Relaxed structures from a DFT study of Hf on W's site beside a vacancy of S in free-standing monolayer 2H-WS2

They can include metastable forms and reference structures, such as a clean host or a free molecule. Learned potentials proposed many of the starting structures, and made any amorphous part.

A slab (HfS71W35, charge +1, net moment 1 μB), relaxed in HSE06:
107
Lattice="18.9535 0 0 -9.4768 16.4142 0 0 0 19" pbc="T T F"
S 15.768 1.836 7.912
S -0.001 1.941 7.899
S 3.198 1.852 7.919
S -1.62 4.633 7.884
S 1.626 4.599 7.9
S -7.817 15.426 7.916
S 7.814 15.437 7.927
S 6.334 1.835 7.976
S 9.475 1.833 7.986
S 12.62 1.835 7.971
S 4.758 4.575 7.974
S 7.904 4.568 7.99
S 11.051 4.567 7.991
S 14.197 4.575 7.97
S -3.172 7.314 7.971
S 0.003 7.316 7.955
S 3.172 7.309 7.969
S 6.325 7.298 7.99
S 9.478 7.297 7.998
S 12.63 7.3 7.989
S -4.732 10.023 7.988
S -1.579 10.036 7.975
S 1.578 10.034 7.974
S 4.732 10.02 7.985
S 7.898 10.023 7.993
S 11.057 10.023 7.995
S -6.277 12.726 7.975
S 6.279 12.724 7.97
S -3.146 12.762 7.98
S -0.003 12.765 7.978
S 3.14 12.756 7.976
S 9.48 12.762 7.997
S -4.702 15.5 7.967
S -1.569 15.503 7.976
S 1.56 15.502 7.975
S 4.68 15.485 7.954
Hf 0.035 0.036 9.445
W -1.596 2.839 9.394
W 1.607 2.793 9.426
W 3.182 0.028 9.493
W 6.334 0.005 9.532
W 9.474 0.004 9.541
W 12.615 0.008 9.527
W 4.742 2.746 9.524
W 7.899 2.744 9.546
W 11.056 2.74 9.544
W 14.225 2.739 9.514
W -3.163 5.483 9.518
W 0.005 5.458 9.475
W 3.162 5.486 9.522
W 6.323 5.477 9.547
W 12.635 5.478 9.545
W -4.738 8.205 9.547
W -1.579 8.209 9.526
W 1.583 8.207 9.526
W 4.737 8.203 9.545
W -6.308 10.927 9.55
W -3.151 10.94 9.543
W -0.001 10.941 9.537
W 3.15 10.937 9.54
W 6.307 10.925 9.547
W -7.833 13.636 9.532
W 7.833 13.642 9.527
W -4.722 13.677 9.535
W -1.574 13.681 9.539
W 1.57 13.677 9.537
W 4.718 13.67 9.529
W 6.264 16.403 9.485
W 9.478 5.475 9.555
W 7.896 8.208 9.556
W 11.059 8.206 9.556
W 9.477 10.944 9.55
S 3.099 1.848 11.039
S 15.883 1.837 11.01
S -1.547 4.54 11.04
S 1.557 4.532 11.042
S 6.31 1.828 11.093
S 9.478 1.827 11.104
S 12.651 1.829 11.087
S 4.732 4.563 11.089
S 7.897 4.562 11.111
S 11.061 4.56 11.108
S 14.226 4.556 11.084
S -3.148 7.291 11.092
S 0.003 7.268 11.064
S 3.149 7.292 11.094
S 6.314 7.295 11.111
S 9.477 7.296 11.116
S 12.641 7.294 11.112
S -4.725 10.024 11.108
S -1.573 10.022 11.097
S 1.573 10.022 11.095
S 4.724 10.022 11.105
S 7.895 10.032 11.111
S 11.058 10.031 11.113
S -6.281 12.749 11.105
S 6.282 12.748 11.1
S -3.149 12.768 11.099
S -0.001 12.764 11.099
S 3.145 12.764 11.097
S 9.478 12.788 11.078
S -7.837 15.491 11.075
S -4.732 15.522 11.075
S -1.578 15.505 11.1
S 1.573 15.504 11.096
S 4.714 15.509 11.074
S 7.832 15.501 11.051

A slab (HfS71W35, net moment 2 μB), relaxed in HSE06:
107
Lattice="18.9535 0 0 -9.4768 16.4142 0 0 0 19" pbc="T T F"
S 3.193 1.846 7.916
S 15.76 1.848 7.912
S 0 1.922 7.883
S -1.619 4.6 7.894
S 1.621 4.599 7.896
S -7.824 15.432 7.918
S 7.824 15.432 7.916
S 6.331 1.834 7.98
S 9.476 1.833 7.992
S 12.621 1.835 7.977
S 4.756 4.572 7.977
S 7.903 4.567 7.995
S 11.05 4.567 7.994
S 14.198 4.574 7.974
S -3.169 7.308 7.97
S 0.001 7.31 7.954
S 3.169 7.307 7.971
S 6.324 7.299 7.993
S 9.477 7.298 8.002
S 12.63 7.299 7.993
S -4.732 10.022 7.988
S -1.578 10.035 7.975
S 1.578 10.034 7.975
S 4.732 10.022 7.988
S 7.898 10.025 7.995
S 11.056 10.026 7.995
S -6.28 12.73 7.972
S 6.279 12.729 7.971
S -3.145 12.762 7.98
S -0.001 12.767 7.98
S 3.144 12.761 7.979
S 9.477 12.767 7.999
S -4.703 15.499 7.966
S -1.568 15.504 7.979
S 1.567 15.504 7.978
S 4.701 15.498 7.962
W -1.595 2.787 9.407
W 1.595 2.787 9.41
Hf -0.001 0.043 9.454
W 3.179 0.023 9.491
W 6.332 0.004 9.534
W 9.477 0.003 9.544
W 12.621 0.004 9.531
W 15.772 0.024 9.486
W 4.734 2.743 9.524
W 11.057 2.742 9.549
W 14.219 2.744 9.52
W -3.157 5.481 9.52
W 0 5.453 9.475
W 3.158 5.481 9.522
W 6.32 5.476 9.55
W 12.633 5.477 9.548
W -4.734 8.203 9.546
W -1.58 8.205 9.525
W 1.58 8.205 9.526
W 4.735 8.203 9.547
W -6.307 10.93 9.548
W -3.15 10.94 9.542
W 0 10.94 9.537
W 3.15 10.94 9.541
W 6.307 10.93 9.548
W -7.834 13.647 9.529
W 7.833 13.647 9.528
W -4.723 13.675 9.533
W -1.574 13.68 9.54
W 1.574 13.68 9.539
W 4.722 13.675 9.531
W 7.896 2.742 9.55
W 9.477 5.474 9.558
W 7.895 8.209 9.558
W 11.058 8.209 9.558
W 9.477 10.945 9.551
S 3.083 1.844 11.034
S 15.869 1.844 11.03
S -1.549 4.522 11.035
S 1.549 4.524 11.036
S 6.303 1.827 11.095
S 9.477 1.826 11.106
S 12.651 1.827 11.092
S 4.726 4.559 11.09
S 7.894 4.561 11.113
S 11.061 4.561 11.112
S 14.228 4.559 11.088
S -3.145 7.287 11.092
S 0 7.262 11.062
S 3.146 7.288 11.094
S 6.312 7.295 11.112
S 9.477 7.298 11.117
S 12.642 7.295 11.111
S -4.724 10.024 11.105
S -1.572 10.021 11.095
S 1.573 10.021 11.095
S 4.725 10.024 11.105
S 7.895 10.035 11.112
S 11.058 10.035 11.112
S -6.284 12.752 11.103
S -3.15 12.768 11.098
S 0 12.764 11.098
S 3.15 12.768 11.097
S 6.283 12.752 11.102
S 9.476 12.792 11.075
S -7.844 15.494 11.073
S -4.737 15.521 11.074
S -1.578 15.505 11.1
S 1.579 15.505 11.099
S 4.736 15.521 11.07
S 7.838 15.494 11.07

A slab (HfS71W35), relaxed in HSE06:
107
Lattice="18.9535 0 0 -9.4768 16.4142 0 0 0 19" pbc="T T F"
S 0 1.933 7.819
S -1.608 4.599 7.948
S 1.608 4.599 7.948
S 3.178 1.849 7.978
S 6.33 1.833 8.043
S 12.624 1.833 8.044
S 15.776 1.849 7.978
S 4.754 4.571 8.036
S 14.199 4.571 8.036
S -3.168 7.306 8.028
S 0 7.328 8.001
S 3.168 7.306 8.028
S -1.579 10.039 8.036
S 1.579 10.039 8.036
S -6.268 12.727 8.043
S 6.269 12.727 8.043
S -3.139 12.762 8.044
S 0 12.77 8.045
S 3.139 12.762 8.044
S -7.825 15.444 8.025
S 7.825 15.444 8.025
S -4.691 15.498 8.034
S -1.564 15.506 8.046
S 1.564 15.506 8.046
S 4.691 15.498 8.034
S 9.477 1.835 8.06
S 7.903 4.566 8.06
S 11.051 4.566 8.06
S 6.324 7.298 8.056
S 9.477 7.298 8.068
S 12.63 7.298 8.056
S -4.73 10.021 8.053
S 4.73 10.021 8.053
S 7.9 10.03 8.063
S 11.054 10.03 8.063
S 9.477 12.789 8.074
Hf 0 0.178 9.537
W -1.541 2.771 9.452
W 1.541 2.771 9.452
W 0 5.469 9.515
W 3.185 0.018 9.557
W 6.339 0.007 9.6
W 9.477 0.004 9.612
W 12.615 0.007 9.6
W 15.769 0.018 9.557
W 4.725 2.744 9.581
W 7.893 2.743 9.616
W 11.061 2.743 9.616
W 14.229 2.744 9.581
W -3.152 5.475 9.572
W 3.153 5.475 9.572
W 6.318 5.475 9.611
W 9.477 5.474 9.623
W 12.636 5.475 9.611
W -4.731 8.199 9.608
W -1.579 8.207 9.581
W 1.579 8.207 9.581
W 4.731 8.199 9.608
W 7.895 8.21 9.623
W 11.059 8.21 9.623
W -6.306 10.926 9.615
W -3.147 10.94 9.606
W 0 10.941 9.599
W 3.148 10.94 9.606
W 6.306 10.926 9.615
W 9.477 10.959 9.619
W -7.815 13.655 9.601
W -4.712 13.674 9.601
W -1.572 13.682 9.607
W 1.572 13.682 9.607
W 4.712 13.674 9.601
W 7.815 13.655 9.601
S 3.051 1.858 11.081
S 15.902 1.858 11.081
S -1.525 4.512 11.078
S 1.525 4.512 11.078
S 4.716 4.558 11.147
S 14.238 4.558 11.148
S -3.138 7.278 11.149
S 0 7.265 11.115
S 3.139 7.278 11.149
S 9.477 12.81 11.141
S -7.833 15.501 11.113
S -4.724 15.521 11.141
S 4.724 15.521 11.141
S 7.833 15.501 11.113
S 6.295 1.831 11.159
S 9.477 1.83 11.173
S 12.659 1.831 11.159
S 7.89 4.562 11.177
S 11.063 4.562 11.177
S 6.308 7.293 11.174
S 9.477 7.298 11.181
S 12.645 7.293 11.175
S -4.72 10.018 11.169
S -1.571 10.018 11.156
S 1.571 10.018 11.156
S 4.72 10.018 11.169
S 7.896 10.036 11.178
S 11.058 10.037 11.178
S -6.269 12.745 11.17
S 6.27 12.745 11.17
S -3.143 12.765 11.166
S 0 12.762 11.164
S 3.143 12.765 11.166
S -1.575 15.506 11.169
S 1.575 15.506 11.169

A slab (HfS71W35), relaxed in HSE06:
107
Lattice="18.9535 0 0 -9.4768 16.4142 0 0 0 19" pbc="T T F"
S 3.196 1.848 7.913
S 15.758 1.848 7.913
S 0 1.926 7.882
S -1.621 4.6 7.896
S 1.621 4.6 7.895
S -7.825 15.43 7.915
S 7.824 15.43 7.915
S 6.333 1.834 7.977
S 9.476 1.833 7.992
S 12.62 1.834 7.977
S 4.756 4.574 7.976
S 7.903 4.567 7.995
S 11.05 4.567 7.995
S 14.196 4.574 7.976
S -3.17 7.307 7.972
S 0 7.31 7.955
S 3.169 7.307 7.972
S 6.323 7.299 7.994
S 9.476 7.298 8.003
S 12.629 7.299 7.994
S -4.732 10.021 7.989
S -1.579 10.034 7.976
S 1.578 10.034 7.976
S 4.731 10.021 7.989
S 7.897 10.025 7.997
S 11.056 10.025 7.997
S -6.279 12.728 7.971
S 6.278 12.728 7.972
S -3.144 12.76 7.979
S 0 12.766 7.98
S 3.144 12.76 7.979
S 9.477 12.766 8.001
S -4.701 15.497 7.962
S -1.567 15.503 7.978
S 1.567 15.503 7.978
S 4.701 15.497 7.962
Hf 0 0.047 9.445
W -1.597 2.787 9.408
W 1.597 2.788 9.407
W 3.181 0.025 9.485
W 6.332 0.004 9.531
W 9.477 0.002 9.543
W 12.621 0.004 9.531
W 15.772 0.024 9.486
W 4.736 2.744 9.521
W 7.897 2.742 9.549
W 11.057 2.742 9.549
W 14.217 2.744 9.521
W -3.158 5.481 9.521
W 0 5.453 9.474
W 3.158 5.481 9.521
W 6.32 5.476 9.55
W 12.633 5.476 9.55
W -4.735 8.203 9.548
W -1.58 8.205 9.526
W 1.58 8.205 9.526
W 4.734 8.203 9.548
W -6.307 10.929 9.55
W -3.15 10.939 9.542
W 0 10.94 9.537
W 3.15 10.939 9.542
W 6.307 10.929 9.55
W -7.831 13.645 9.529
W 7.831 13.645 9.529
W -4.723 13.675 9.532
W -1.574 13.68 9.539
W 1.573 13.68 9.539
W 4.722 13.674 9.532
W 9.477 5.474 9.559
W 7.895 8.208 9.559
W 11.058 8.208 9.559
W 9.476 10.944 9.552
S 3.085 1.844 11.031
S 15.868 1.844 11.031
S -1.549 4.522 11.036
S 1.548 4.521 11.036
S 6.303 1.827 11.093
S 9.477 1.825 11.106
S 12.65 1.826 11.093
S 4.726 4.559 11.089
S 7.893 4.56 11.113
S 11.06 4.56 11.113
S 14.227 4.559 11.089
S -3.146 7.287 11.094
S 0 7.261 11.062
S 3.145 7.287 11.094
S 6.311 7.295 11.113
S 9.477 7.297 11.118
S 12.642 7.295 11.113
S -4.724 10.024 11.106
S -1.573 10.02 11.095
S 1.572 10.02 11.095
S 4.723 10.024 11.106
S 7.895 10.035 11.114
S 11.059 10.035 11.114
S -6.282 12.752 11.104
S -3.15 12.768 11.098
S 0 12.763 11.098
S 3.149 12.768 11.098
S 6.282 12.752 11.104
S 9.477 12.793 11.075
S -7.843 15.497 11.067
S -4.738 15.521 11.07
S -1.579 15.504 11.099
S 1.578 15.504 11.099
S 4.737 15.521 11.07
S 7.843 15.498 11.067

A slab (HfS71W35, charge +2, net moment 2 μB), relaxed in HSE06:
107
Lattice="18.9535 0 0 -9.4768 16.4142 0 0 0 19" pbc="T T F"
S 3.185 1.84 7.916
S 15.768 1.839 7.917
S 0 1.951 7.907
S -1.625 4.629 7.886
S 1.625 4.629 7.886
S -7.807 15.432 7.919
S 7.807 15.432 7.92
S 6.335 1.837 7.971
S 9.477 1.831 7.982
S 12.619 1.837 7.973
S 4.759 4.573 7.969
S 7.903 4.567 7.988
S 11.051 4.567 7.989
S 14.195 4.573 7.97
S -3.173 7.314 7.968
S 0 7.321 7.954
S 3.173 7.314 7.968
S 6.326 7.299 7.985
S 9.477 7.294 7.994
S 12.628 7.299 7.986
S -4.731 10.02 7.982
S -1.579 10.037 7.972
S 1.579 10.037 7.972
S 4.732 10.02 7.982
S 7.896 10.02 7.99
S 11.057 10.02 7.99
S -6.278 12.721 7.969
S 6.278 12.722 7.97
S -3.14 12.757 7.976
S 0 12.764 7.975
S 3.141 12.758 7.977
S 9.477 12.756 7.99
S -4.682 15.486 7.955
S -1.564 15.503 7.975
S 1.565 15.503 7.976
S 4.682 15.486 7.956
Hf 0.001 0.023 9.436
W -1.602 2.842 9.41
W 1.602 2.841 9.409
W 6.336 0.009 9.528
W 9.477 0.005 9.54
W 12.618 0.009 9.529
W 4.73 2.738 9.516
W 7.901 2.74 9.543
W 11.053 2.74 9.544
W 14.224 2.738 9.518
W -3.165 5.486 9.52
W 0 5.462 9.474
W 3.166 5.486 9.519
W 6.32 5.479 9.544
W 12.633 5.479 9.545
W -1.581 8.211 9.525
W 1.582 8.212 9.525
W 4.74 8.204 9.543
W 14.214 8.204 9.544
W -6.307 10.923 9.545
W -3.151 10.938 9.54
W 0 10.941 9.536
W 3.152 10.938 9.54
W 6.307 10.923 9.546
W 9.477 10.942 9.546
W -7.836 13.635 9.525
W 7.837 13.635 9.525
W -4.72 13.672 9.53
W -1.569 13.678 9.537
W 1.57 13.678 9.538
W 4.721 13.672 9.531
W -6.263 16.408 9.487
W 6.263 16.408 9.489
W 9.477 5.473 9.553
W 7.896 8.204 9.553
W 11.058 8.204 9.553
S 3.075 1.84 11.019
S 15.879 1.84 11.02
S -1.553 4.548 11.045
S 1.554 4.548 11.044
S 6.306 1.831 11.089
S 9.477 1.826 11.106
S 12.647 1.831 11.09
S 4.731 4.558 11.083
S 7.894 4.561 11.108
S 11.06 4.561 11.109
S 14.223 4.558 11.085
S -3.15 7.294 11.092
S 0 7.274 11.064
S 3.15 7.294 11.092
S 6.315 7.294 11.111
S 9.477 7.294 11.114
S 12.639 7.294 11.112
S -4.725 10.022 11.106
S -1.574 10.024 11.096
S 1.574 10.024 11.096
S 4.726 10.021 11.106
S 7.895 10.029 11.109
S 11.059 10.029 11.109
S -6.284 12.745 11.099
S 6.285 12.745 11.1
S -3.146 12.765 11.097
S 0 12.762 11.1
S 3.146 12.765 11.097
S 9.477 12.782 11.076
S -7.83 15.496 11.055
S -4.715 15.509 11.077
S -1.575 15.505 11.097
S 1.575 15.505 11.098
S 4.715 15.509 11.079
S 7.831 15.495 11.056

A slab (HfS71W35, charge -1, net moment 1 μB), relaxed in r2SCAN+rVV10:
107
Lattice="19.0199 0 0 -9.5099 16.4717 0 0 0 19" pbc="T T F"
S -0.001 1.925 7.815
S -1.609 4.608 7.947
S 1.608 4.609 7.946
S 3.179 1.848 7.973
S 6.346 1.837 8.038
S 12.673 1.837 8.039
S 15.84 1.848 7.974
S 4.765 4.584 8.031
S 14.254 4.583 8.032
S -3.178 7.33 8.027
S 3.177 7.33 8.026
S 0 7.351 8
S -4.749 10.058 8.049
S -1.585 10.075 8.034
S 1.585 10.075 8.034
S 4.749 10.058 8.049
S -6.309 12.781 8.037
S -3.157 12.808 8.041
S 0 12.814 8.042
S 3.157 12.808 8.042
S 6.308 12.781 8.038
S -7.867 15.502 7.986
S 7.866 15.502 7.987
S -4.722 15.551 8.023
S -1.574 15.558 8.042
S 1.574 15.559 8.043
S 4.721 15.551 8.025
S 9.51 1.837 8.056
S 7.928 4.579 8.057
S 11.092 4.578 8.057
S 6.343 7.322 8.054
S 9.51 7.32 8.064
S 12.676 7.322 8.054
S 7.925 10.062 8.058
S 11.095 10.061 8.058
S 9.51 12.814 8.057
Hf 0 0.13 9.513
W -1.531 2.772 9.454
W 1.53 2.772 9.454
W 0 5.487 9.519
W 3.184 0.017 9.551
W 6.349 0.003 9.597
W 9.51 0.002 9.612
W 12.67 0.003 9.599
W 15.836 0.016 9.552
W 4.735 2.749 9.578
W 7.919 2.747 9.615
W 11.101 2.747 9.616
W 14.285 2.749 9.579
W -3.16 5.49 9.574
W 3.159 5.49 9.573
W 6.335 5.49 9.611
W 9.51 5.49 9.624
W 12.684 5.49 9.612
W -4.747 8.23 9.609
W -1.584 8.236 9.584
W 1.583 8.236 9.584
W 4.747 8.23 9.609
W 7.922 8.235 9.623
W 11.098 8.235 9.623
W -6.329 10.97 9.614
W -3.162 10.98 9.606
W 0 10.981 9.601
W 3.162 10.98 9.607
W 6.329 10.97 9.615
W 9.51 10.987 9.617
W -7.877 13.707 9.593
W -4.741 13.725 9.599
W -1.581 13.728 9.606
W 1.58 13.728 9.607
W 4.74 13.725 9.6
W 7.877 13.708 9.594
S 3.053 1.853 11.082
S 15.966 1.854 11.083
S -1.527 4.52 11.087
S 1.527 4.52 11.086
S 0 7.291 11.123
S 9.51 12.839 11.149
S -7.884 15.568 11.128
S -4.758 15.575 11.142
S 4.758 15.575 11.144
S 7.885 15.568 11.128
S 6.31 1.833 11.16
S 9.509 1.832 11.176
S 12.71 1.834 11.161
S 4.728 4.568 11.151
S 7.916 4.574 11.18
S 11.103 4.574 11.18
S 14.292 4.568 11.152
S -3.149 7.302 11.155
S 3.149 7.302 11.154
S 6.329 7.316 11.178
S 9.51 7.321 11.185
S 12.691 7.317 11.178
S -4.74 10.057 11.174
S -1.579 10.055 11.161
S 1.578 10.055 11.161
S 4.74 10.057 11.174
S 7.922 10.07 11.181
S 11.098 10.07 11.18
S -6.314 12.803 11.169
S -3.163 12.813 11.168
S 0 12.809 11.169
S 3.163 12.813 11.169
S 6.314 12.803 11.169
S -1.587 15.56 11.17
S 1.586 15.56 11.171

A slab (HfS71W35, charge -1, net moment 1 μB), relaxed in HSE06:
107
Lattice="18.9535 0 0 -9.4768 16.4142 0 0 0 19" pbc="T T F"
S 0 1.918 7.819
S 3.17 1.845 7.981
S 6.325 1.832 8.045
S 12.629 1.832 8.045
S 15.783 1.845 7.981
S -1.604 4.59 7.951
S 1.604 4.59 7.951
S 4.75 4.569 8.037
S 14.203 4.569 8.037
S -3.167 7.304 8.03
S 0 7.326 8.002
S 3.166 7.304 8.03
S -1.58 10.041 8.037
S 1.58 10.041 8.037
S -6.283 12.735 8.041
S 6.283 12.735 8.041
S -3.146 12.765 8.046
S 0 12.771 8.046
S 3.146 12.765 8.046
S -7.835 15.445 7.993
S 7.835 15.445 7.993
S -4.706 15.499 8.031
S -1.569 15.506 8.048
S 1.569 15.506 8.048
S 4.706 15.499 8.031
S 9.477 1.832 8.061
S 7.901 4.563 8.063
S 11.052 4.564 8.063
S 6.322 7.297 8.059
S 9.476 7.295 8.069
S 12.631 7.297 8.059
S -4.732 10.023 8.053
S 4.732 10.023 8.053
S 7.897 10.027 8.063
S 11.056 10.027 8.063
S 9.477 12.772 8.066
Hf 0 0.133 9.526
W -1.527 2.763 9.456
W 1.527 2.763 9.456
W 0 5.468 9.517
W 3.175 0.021 9.555
W 6.327 0.004 9.6
W 9.477 0.003 9.613
W 12.626 0.004 9.6
W 15.779 0.022 9.555
W 4.72 2.742 9.581
W 7.892 2.739 9.617
W 11.062 2.739 9.617
W 14.233 2.742 9.581
W -3.149 5.472 9.574
W 3.148 5.472 9.573
W 6.314 5.473 9.612
W 9.477 5.472 9.625
W 12.639 5.473 9.612
W -4.73 8.201 9.609
W -1.578 8.208 9.582
W 1.578 8.207 9.582
W 4.73 8.201 9.609
W 7.894 8.207 9.623
W 11.059 8.207 9.623
W -6.306 10.931 9.614
W -3.151 10.942 9.606
W 0 10.943 9.6
W 3.151 10.942 9.606
W 6.306 10.931 9.614
W 9.477 10.947 9.617
W -7.84 13.656 9.596
W -4.723 13.677 9.6
W -1.574 13.681 9.607
W 1.574 13.681 9.607
W 4.723 13.677 9.6
W 7.84 13.656 9.596
S 3.046 1.851 11.081
S 15.908 1.851 11.081
S -1.522 4.507 11.083
S 1.521 4.507 11.083
S 4.712 4.555 11.148
S 14.242 4.555 11.149
S -3.137 7.278 11.149
S 0 7.265 11.117
S 3.137 7.277 11.149
S 9.477 12.796 11.143
S -7.85 15.505 11.132
S -4.741 15.522 11.141
S 4.741 15.522 11.141
S 7.85 15.505 11.132
S 6.289 1.828 11.158
S 9.477 1.827 11.173
S 12.664 1.829 11.158
S 7.888 4.559 11.177
S 11.065 4.559 11.177
S 6.306 7.292 11.174
S 9.477 7.296 11.181
S 12.647 7.292 11.174
S -4.723 10.022 11.169
S -1.573 10.02 11.155
S 1.572 10.02 11.155
S 4.722 10.021 11.169
S 7.894 10.035 11.177
S 11.059 10.035 11.177
S -6.287 12.756 11.167
S -3.151 12.768 11.164
S 0 12.764 11.164
S 3.151 12.768 11.164
S 6.287 12.756 11.168
S -1.581 15.506 11.166
S 1.581 15.506 11.167

A slab (HfS71W35, charge -2), relaxed in r2SCAN+rVV10:
107
Lattice="19.0199 0 0 -9.5099 16.4717 0 0 0 19" pbc="T T F"
S -0.001 1.903 7.817
S -1.605 4.599 7.949
S 1.604 4.6 7.948
S 3.171 1.843 7.979
S 6.341 1.835 8.039
S 12.678 1.835 8.042
S 15.848 1.843 7.981
S 4.761 4.581 8.031
S 14.258 4.581 8.033
S -3.176 7.328 8.027
S 3.175 7.329 8.026
S 0 7.351 7.999
S -4.751 10.062 8.047
S -1.586 10.076 8.034
S 1.586 10.076 8.034
S 4.751 10.062 8.047
S -6.327 12.792 8.037
S -3.164 12.81 8.041
S 0 12.815 8.042
S 3.164 12.81 8.042
S 6.326 12.793 8.038
S 9.509 12.801 8.044
S -7.872 15.507 7.957
S 7.871 15.508 7.958
S -4.733 15.551 8.023
S -1.578 15.558 8.044
S 1.579 15.558 8.045
S 4.732 15.551 8.025
S 9.51 1.835 8.056
S 7.926 4.576 8.057
S 11.094 4.576 8.058
S 6.341 7.321 8.053
S 9.51 7.318 8.062
S 12.678 7.32 8.054
S 7.923 10.061 8.056
S 11.096 10.06 8.056
Hf 0 0.076 9.511
W -1.515 2.766 9.459
W 1.515 2.766 9.458
W 0 5.488 9.52
W 3.176 0.015 9.552
W 6.341 0 9.598
W 9.51 0 9.612
W 12.679 0 9.6
W 15.843 0.015 9.554
W 4.73 2.748 9.578
W 7.917 2.744 9.615
W 11.102 2.744 9.616
W 14.289 2.748 9.581
W -3.156 5.488 9.574
W 3.155 5.488 9.573
W 6.332 5.489 9.61
W 9.51 5.488 9.622
W 12.687 5.489 9.611
W -4.746 8.232 9.608
W -1.583 8.237 9.583
W 1.582 8.237 9.582
W 4.745 8.232 9.607
W 7.922 8.234 9.62
W 11.098 8.234 9.62
W -6.329 10.977 9.611
W -3.165 10.981 9.605
W 0 10.982 9.6
W 3.165 10.981 9.605
W 6.329 10.976 9.612
W 9.51 10.981 9.613
W -7.912 13.712 9.589
W -4.751 13.726 9.597
W -1.583 13.727 9.606
W 1.583 13.727 9.607
W 4.75 13.726 9.599
W 7.912 13.712 9.59
S 3.048 1.848 11.081
S 15.972 1.848 11.084
S -1.524 4.518 11.09
S 1.524 4.518 11.089
S 0 7.292 11.123
S -7.897 15.573 11.148
S -4.77 15.574 11.144
S 4.769 15.573 11.146
S 7.897 15.573 11.149
S 6.305 1.832 11.159
S 9.509 1.83 11.175
S 12.714 1.832 11.161
S 4.724 4.567 11.15
S 7.914 4.572 11.177
S 11.105 4.572 11.178
S 14.295 4.567 11.152
S -3.148 7.303 11.153
S 3.148 7.302 11.152
S 6.327 7.317 11.174
S 9.51 7.32 11.183
S 12.692 7.317 11.175
S -4.744 10.061 11.172
S -1.58 10.057 11.159
S 1.579 10.056 11.159
S 4.743 10.061 11.172
S 7.921 10.069 11.176
S 11.099 10.07 11.176
S -6.335 12.814 11.164
S -3.171 12.814 11.166
S -0.001 12.809 11.168
S 3.17 12.814 11.167
S 6.334 12.814 11.165
S 9.51 12.826 11.155
S -1.591 15.558 11.168
S 1.59 15.558 11.169

A slab (HfS71W35, charge -2), relaxed in HSE06:
107
Lattice="18.9535 0 0 -9.4768 16.4142 0 0 0 19" pbc="T T F"
S 0 1.901 7.821
S 3.162 1.839 7.984
S 6.32 1.83 8.045
S 12.633 1.83 8.044
S 15.791 1.839 7.984
S -1.601 4.584 7.951
S 1.601 4.584 7.952
S 4.746 4.566 8.037
S 14.207 4.567 8.036
S -3.166 7.303 8.03
S 0 7.327 8.001
S 3.165 7.303 8.03
S -1.581 10.042 8.036
S 1.58 10.042 8.036
S -6.304 12.747 8.04
S 6.304 12.747 8.04
S -3.153 12.766 8.045
S 0 12.772 8.045
S 3.153 12.766 8.045
S 9.477 12.754 8.047
S -7.839 15.45 7.957
S 7.838 15.45 7.957
S -4.715 15.497 8.027
S -1.573 15.505 8.048
S 1.572 15.505 8.048
S 4.715 15.497 8.026
S 9.477 1.83 8.061
S 7.899 4.561 8.063
S 11.054 4.561 8.063
S 6.32 7.295 8.058
S 9.477 7.293 8.067
S 12.633 7.295 8.058
S -4.735 10.027 8.05
S 4.735 10.027 8.05
S 7.895 10.024 8.06
S 11.058 10.024 8.06
Hf 0 0.07 9.509
W -1.513 2.76 9.457
W 1.512 2.76 9.457
W 0 5.47 9.517
W 3.168 0.017 9.551
W 6.32 0.001 9.598
W 9.477 0.001 9.611
W 12.634 0.001 9.597
W 15.785 0.017 9.551
W 4.715 2.741 9.579
W 7.89 2.736 9.615
W 11.063 2.736 9.615
W 14.238 2.741 9.579
W -3.145 5.47 9.573
W 3.145 5.47 9.573
W 6.311 5.471 9.611
W 9.477 5.47 9.623
W 12.643 5.471 9.611
W -4.73 8.204 9.607
W -1.577 8.209 9.581
W 1.577 8.209 9.581
W 4.729 8.204 9.607
W 7.894 8.205 9.621
W 11.059 8.205 9.62
W -6.307 10.937 9.61
W -3.154 10.943 9.603
W 0 10.944 9.598
W 3.154 10.943 9.603
W 6.307 10.937 9.61
W 9.477 10.941 9.612
W -7.884 13.661 9.587
W -4.734 13.679 9.596
W -1.577 13.68 9.605
W 1.577 13.68 9.605
W 4.733 13.679 9.596
W 7.884 13.661 9.587
S 3.04 1.844 11.076
S 15.914 1.843 11.076
S -1.518 4.505 11.084
S 1.518 4.505 11.084
S 4.708 4.553 11.147
S 14.245 4.552 11.147
S -3.137 7.278 11.147
S 0 7.267 11.116
S 3.136 7.278 11.147
S 9.477 12.781 11.148
S -7.864 15.514 11.145
S -4.753 15.52 11.138
S 4.753 15.52 11.138
S 7.863 15.514 11.145
S 6.284 1.826 11.155
S 9.477 1.824 11.171
S 12.669 1.826 11.155
S 7.887 4.557 11.174
S 11.066 4.557 11.174
S 6.305 7.292 11.171
S 9.477 7.295 11.179
S 12.648 7.292 11.171
S -4.727 10.026 11.166
S -1.574 10.022 11.152
S 1.574 10.022 11.152
S 4.726 10.026 11.166
S 7.893 10.035 11.171
S 11.06 10.035 11.171
S -6.312 12.769 11.158
S -3.159 12.77 11.16
S 0 12.765 11.161
S 3.159 12.77 11.16
S 6.312 12.769 11.158
S -1.585 15.504 11.163
S 1.585 15.505 11.163
